Relaxed crystal structures

AgAlO2 (R-3m), relaxed in r2SCAN:
{"group": "R-3m", "cell": {"a": 2.88, "c": 18.39}, "sites": [["Ag", "3a", 0, 0, 0], ["Al", "3b", 0, 0, 0.5], ["O", "6c", 0, 0, 0.1148]]}

Ag3Mg2TaO6 (P63/mcm), relaxed in r2SCAN:
{"group": "P6_3/mcm", "cell": {"a": 5.343, "c": 12.472}, "sites": [["Ta", "2b", 0, 0, 0], ["Mg", "4d", "1/3", "2/3", 0], ["Ag", "6g", 0.3351, 0, 0.25], ["O", "12k", 0.3193, 0, 0.0828]]}

Ag3MgAlSiO6 (P-6c2), relaxed in r2SCAN:
{"group": "P-6c2", "cell": {"a": 5.009, "c": 12.244}, "sites": [["Mg", "2a", 0, 0, 0], ["Al", "2c", "1/3", "2/3", 0], ["Si", "2e", "2/3", "1/3", 0], ["Ag", "6k", 0.3398, 0.0045, 0.25], ["O", "12l", 0.3707, 0.016, 0.078]]}

AgAlO2 (P63/mmc), relaxed in r2SCAN:
{"group": "P6_3/mmc", "cell": {"a": 2.88, "c": 12.26}, "sites": [["Al", "2a", 0, 0, 0], ["Ag", "2c", "1/3", "2/3", 0.25], ["O", "4f", "1/3", "2/3", 0.0779]]}

Ag2BeSiO4 (Pc), relaxed in r2SCAN:
{"group": "Pn", "cell": {"a": 6.819, "b": 5.132, "c": 5.114, "beta": 90.05}, "sites": [["Si", "2a", 0.125, 0.7968, 0], ["Be", "2a", 0.8765, 0.7045, 0.4994], ["Ag", "2a", 0.1254, 0.2209, 0.4958], ["Ag", "2a", 0.8761, 0.2898, 0.9959], ["O", "2a", 0.1927, 0.0976, 0.9421], ["O", "2a", 0.8083, 0.4011, 0.4414], ["O", "2a", 0.061, 0.7702, 0.3067], ["O", "2a", 0.9408, 0.7273, 0.8082]]}

AgAlO2 (P63/mmc), relaxed in PBEsol:
{"group": "P6_3/mmc", "cell": {"a": 2.882, "c": 12.189}, "sites": [["Al", "2a", 0, 0, 0], ["Ag", "2c", "1/3", "2/3", 0.25], ["O", "4f", "1/3", "2/3", 0.0785]]}

AgTaO3 (R-3c), relaxed in PBEsol:
{"group": "R-3c", "cell": {"a": 5.477, "c": 13.804}, "sites": [["Ag", "6a", 0, 0, 0.25], ["Ta", "6b", 0, 0, 0], ["O", "18e", 0.4322, 0, 0.25]]}
